Relaxed surfaces of MoFe6Sb4 (I4mm)

Miller indices refer to the conventional cell with roughly a = 12.7 Å, c = 4.8 Å. A slab's termination, or an adsorbate's site, needn't be the most stable one. Unless it was free, the lattice is the bulk crystal's, which may come from another functional.

A (001) slab (60 Fe, 10 Mo and 40 Sb atoms, net moment 161.1 μB), relaxed in r2SCAN with the first 36 atoms held:
110
Lattice="13.012 0 0 0 13.012 0 0 0 25.2299" pbc="T T F"
Fe 3.899 0 10.798
Fe 9.113 0 10.798
Fe 5.179 2.064 10.81
Fe 7.833 2.064 10.81
Fe 0 3.899 10.798
Fe 2.064 5.179 10.81
Fe 10.948 5.179 10.81
Fe 2.064 7.833 10.81
Fe 10.948 7.833 10.81
Fe 0 9.113 10.798
Fe 5.179 10.948 10.81
Fe 7.833 10.948 10.81
Mo 6.506 0 12.043
Mo 0 6.506 12.043
Sb 3.999 3.999 12.526
Sb 9.013 3.999 12.526
Sb 3.999 9.013 12.526
Sb 9.013 9.013 12.526
Sb 2.181 0 12.831
Sb 10.831 0 12.831
Sb 0 2.181 12.831
Sb 0 10.831 12.831
Fe 4.442 1.327 13.186
Fe 8.57 1.327 13.186
Fe 6.506 2.607 13.174
Fe 1.327 4.442 13.186
Fe 11.685 4.442 13.186
Fe 2.607 6.506 13.174
Fe 10.405 6.506 13.174
Fe 1.327 8.57 13.186
Fe 11.685 8.57 13.186
Fe 6.506 10.405 13.174
Fe 4.442 11.685 13.186
Fe 8.57 11.685 13.186
Mo 6.506 0 14.42
Mo 0 6.506 14.42
Sb 4.01 0 6.306
Sb 9.002 0 6.306
Sb 0 4.01 6.306
Sb 0 9.002 6.306
Mo 6.506 0 7.297
Mo 0 6.506 7.297
Sb 3.923 3.923 7.853
Sb 9.089 3.923 7.853
Sb 3.923 9.089 7.853
Sb 9.089 9.089 7.853
Fe 4.42 1.339 8.523
Fe 8.592 1.339 8.523
Fe 6.506 2.578 8.476
Fe 1.339 4.42 8.523
Fe 11.673 4.42 8.523
Fe 2.578 6.506 8.476
Fe 10.434 6.506 8.476
Fe 1.339 8.592 8.523
Fe 11.673 8.592 8.523
Fe 6.506 10.434 8.476
Fe 4.42 11.673 8.523
Fe 8.592 11.673 8.523
Mo 6.506 0 9.631
Mo 0 6.506 9.631
Sb 2.468 2.468 10.072
Sb 10.544 2.468 10.072
Sb 2.468 10.544 10.072
Sb 10.544 10.544 10.072
Sb 6.506 4.325 10.41
Sb 4.325 6.506 10.41
Sb 8.687 6.506 10.41
Sb 6.506 8.687 10.41
Sb 2.483 2.483 15
Sb 10.529 2.483 15
Sb 2.483 10.529 15
Sb 10.529 10.529 15
Sb 6.506 4.402 15.198
Sb 4.402 6.506 15.198
Sb 8.61 6.506 15.198
Sb 6.506 8.61 15.198
Fe 5.176 2.139 15.446
Fe 7.837 2.139 15.446
Fe 2.139 5.176 15.446
Fe 10.873 5.176 15.446
Fe 2.139 7.837 15.446
Fe 10.873 7.837 15.446
Fe 5.176 10.873 15.446
Fe 7.837 10.873 15.446
Fe 3.87 0 15.487
Fe 9.142 0 15.487
Fe 0 3.87 15.487
Fe 0 9.142 15.487
Mo 6.506 0 16.854
Mo 0 6.506 16.854
Fe 6.506 2.792 17.414
Fe 2.792 6.506 17.414
Fe 10.22 6.506 17.414
Fe 6.506 10.22 17.414
Sb 2.237 0 17.666
Sb 10.775 0 17.666
Fe 4.505 1.349 17.674
Fe 8.507 1.349 17.674
Sb 0 2.237 17.666
Sb 3.976 3.976 17.672
Sb 9.036 3.976 17.672
Fe 1.349 4.505 17.674
Fe 11.663 4.505 17.674
Fe 1.349 8.507 17.674
Fe 11.663 8.507 17.674
Sb 3.976 9.036 17.672
Sb 9.036 9.036 17.672
Sb 0 10.775 17.666
Fe 4.505 11.663 17.674
Fe 8.507 11.663 17.674

A (301) slab (48 Fe, 8 Mo and 32 Sb atoms, net moment 128.5 μB), relaxed in r2SCAN with the first 33 atoms held:
88
Lattice="11.6403 0 0 4.3675 10.7898 0 0 0 27.396" pbc="T T F"
Fe 8.309 0.243 11.396
Fe 3.343 7.61 11.396
Fe 8.727 5.882 11.687
Sb 1.171 0.789 11.769
Sb 6.521 4.396 11.788
Fe 13.096 5.684 12.01
Fe 10.182 10.007 12.01
Fe 14.552 9.809 12.334
Fe 10.588 4.648 12.64
Fe 8.281 8.071 12.64
Mo 10.876 7.331 12.85
Sb 9.959 1.89 12.925
Sb 5.488 8.522 12.925
Sb 6.835 1.584 13.425
Sb 12.812 3.42 13.38
Sb 4.033 5.742 13.425
Sb 7.977 10.592 13.38
Fe 13.527 7.518 13.543
Fe 12.044 9.718 13.543
Fe 8.309 4 13.698
Fe 6.825 6.201 13.698
Mo 9.421 6.35 14.452
Fe 12.071 5.648 14.6
Fe 9.764 9.07 14.6
Fe 5.815 3.919 14.891
Sb 3.609 2.433 14.992
Sb 14.267 9.617 14.973
Fe 10.185 3.721 15.214
Fe 7.271 8.044 15.214
Fe 11.641 7.846 15.538
Fe 7.676 2.686 15.844
Fe 5.37 6.108 15.844
Mo 7.965 5.369 16.054
Fe 12.697 10.031 7.563
Sb 12.162 4.934 8.11
Sb 2.758 2.601 8.317
Mo 15.493 10.57 8.294
Sb 9.351 6.279 8.351
Fe 6.027 9.134 8.456
Fe 11.585 7.773 8.641
Fe 11.797 2.293 8.843
Fe 8.815 1.145 9.041
Fe 4.082 7.572 9.052
Fe 1.749 0.549 9.341
Fe 11.202 9.96 9.459
Fe 13.429 6.633 9.583
Mo 13.894 9.352 9.568
Sb 8.525 10.36 9.71
Sb 6.42 1.68 10.041
Sb 9.747 3.634 10.024
Sb 3.614 4.992 10.128
Sb 6.996 7.335 10.14
Fe 9.689 8.048 10.392
Fe 10.651 0.901 10.476
Fe 11.167 5.988 10.512
Fe 4.841 9.408 10.5
Mo 12.345 8.346 11.245
Sb 11.622 10.743 16.008
Sb 14.047 6.501 16.376
Sb 12.497 3.746 16.647
Sb 10.06 1.439 16.742
Sb 7.933 10.328 16.678
Fe 4.005 4.221 16.784
Fe 10.651 5.747 16.834
Fe 9.178 7.781 16.765
Sb 4.973 8.585 16.833
Fe 5.349 1.852 17.081
Fe 2.843 2.264 17.575
Fe 9.228 3.772 17.712
Mo 6.45 4.298 17.697
Fe 6.919 7.107 17.779
Fe 7.567 1.647 18.07
Fe 10.273 10.304 18.086
Fe 4.363 6.118 18.199
Sb 11.319 7.82 18.426
Fe 8.766 5.897 18.694
Fe 2.371 4.38 18.823
Fe 4.1 0.675 19.029
Mo 4.808 3.331 19.308
Sb 11.05 4.727 19.506
Sb 8.485 8.529 19.46
Sb 9.932 1.907 19.627
Fe 7.726 3.465 19.694
Fe 6.333 5.754 19.736
Sb 5.146 8.157 19.767
Sb 2.328 2.165 20.179
Sb 6.329 1.186 20.358
Sb 3.864 5.496 20.784

A (101) slab (36 Fe, 6 Mo and 24 Sb atoms, net moment 97.9 μB), relaxed in r2SCAN with the first 25 atoms held:
66
Lattice="9.5029 0 0 0.5944 9.4843 0 0 0 27.9654" pbc="T T F"
Sb 7.202 6.765 11.746
Mo 3.844 3.61 11.755
Fe 1.776 1.668 11.923
Fe 4.062 0.985 12.373
Fe 1.237 3.993 12.373
Sb 6.608 0.273 12.494
Sb 0.686 6.578 12.494
Sb 0.092 0.086 13.243
Fe 5.879 2.691 13.284
Fe 3.054 5.699 13.284
Sb 8.177 4.241 13.58
Sb 4.744 7.896 13.58
Fe 5.346 5.021 13.712
Mo 3.249 3.052 13.987
Fe 2.459 0.489 14.353
Fe 0.642 2.424 14.353
Fe 4.751 0.886 15.05
Fe 1.182 4.686 15.05
Sb 7.583 1.636 15.301
Sb 2.107 7.466 15.301
Fe 5.285 3.144 15.769
Fe 3.468 5.078 15.769
Mo 2.655 2.494 16.22
Sb 6.013 5.648 16.211
Fe 0.587 0.552 16.388
Sb 7.128 3.22 6.499
Sb 3.66 6.913 6.499
Mo 5.146 4.833 7.336
Fe 3.142 2.951 7.736
Fe 5.459 2.14 8.188
Fe 2.478 5.315 8.188
Sb 1.278 1.2 8.508
Fe 7.287 3.819 9.055
Sb 9.531 5.4 9.08
Fe 4.267 7.033 9.055
Sb 5.986 9.174 9.08
Fe 6.489 6.095 9.358
Mo 4.55 4.273 9.541
Fe 3.619 1.64 9.836
Fe 1.863 3.51 9.836
Fe 5.968 2.062 10.668
Sb 8.934 2.491 10.659
Fe 2.431 5.827 10.668
Sb 3.045 8.76 10.659
Fe 6.528 4.272 11.392
Fe 4.672 6.248 11.392
Fe 9.554 2.907 16.729
Fe 3.499 9.353 16.729
Sb 8.939 5.489 16.978
Sb 6.038 8.578 16.978
Fe 4.76 1.559 17.625
Fe 1.854 4.653 17.625
Sb 9.004 8.457 17.627
Fe 4.162 3.909 18.042
Mo 2.026 1.903 18.52
Sb 6.807 3.219 18.596
Sb 3.638 6.592 18.596
Fe 8.965 1.327 18.675
Fe 1.886 8.865 18.675
Fe 9.515 3.712 19.02
Fe 4.3 9.264 19.02
Sb 6.276 0.513 19.783
Sb 0.904 6.232 19.783
Fe 4.134 2.06 19.93
Fe 2.314 3.997 19.93
Sb 4.743 4.455 20.76

A (211) slab (36 Fe, 6 Mo and 24 Sb atoms, net moment 96.9 μB), relaxed in r2SCAN with the first 25 atoms held:
66
Lattice="9.5029 0 0 -1.7833 11.5029 0 0 0 25.473" pbc="T T F"
Fe 4.242 9.054 10.689
Fe 6.535 9.846 10.82
Sb 1.052 2.079 10.971
Sb 8.391 5.008 11.537
Fe 3.56 3.5 11.552
Fe 5.846 4.305 11.701
Sb 5.933 7.145 11.815
Fe 2.371 10.673 11.924
Fe 8.257 0.872 11.988
Mo 5.627 1.645 12.151
Sb 1.875 5.471 12.154
Fe 4.657 10.592 12.738
Fe 3.02 1.533 12.869
Fe 7.662 3.086 13.203
Sb 3.296 8.21 13.234
Fe 4.242 5.53 13.334
Sb 7.202 10.237 13.367
Mo 5.033 3.026 13.991
Sb 0.686 10.7 13.984
Sb 0.458 1.773 14.078
Fe 2.426 3.747 14.084
Fe 6.535 5.435 14.13
Fe 4.837 0.314 14.371
Fe 7.129 1.105 14.502
Sb -0.137 4.841 14.653
Sb 8.566 0.26 6.803
Sb 0.542 10.98 7.819
Sb 8.316 7.501 7.922
Fe 4.612 0.684 8.194
Fe 6.875 1.649 8.205
Mo 5.105 10.293 8.43
Sb 2.791 2.669 8.453
Sb 7.071 4.26 8.517
Fe 7.67 9.948 8.511
Fe 3.817 7.986 8.56
Fe 6.131 7.984 9.304
Fe 2.521 9.999 9.343
Fe 8.832 0.603 9.524
Sb 4.531 5.409 9.503
Sb 1.341 7.555 9.503
Fe 5.176 2.699 9.656
Mo 6.264 0.183 10.261
Fe 3.542 0.904 10.437
Fe 7.657 2.637 10.566
Sb 0.017 9.962 10.605
Fe 2.344 6.155 14.877
Fe 4.888 7.107 15.047
Fe 2.889 1.982 15.596
Fe 7.111 3.588 15.645
Sb 7.498 7.885 15.602
Mo 4.338 4.527 15.856
Fe 2.924 8.264 15.961
Sb 4.594 10.453 15.992
Fe 5.247 1.856 16.333
Fe 1.691 4.199 16.561
Fe 6.335 5.901 16.742
Fe 0.789 6.53 16.679
Sb 0.556 9.21 16.654
Fe 5.195 8.121 17.148
Sb 7.681 1.547 17.236
Mo 3.479 6.143 17.304
Sb 3.682 0.451 17.77
Fe 3.616 3.317 17.842
Fe 6.068 3.76 17.829
Sb 1.285 2.014 17.945
Sb 8.535 4.769 17.856
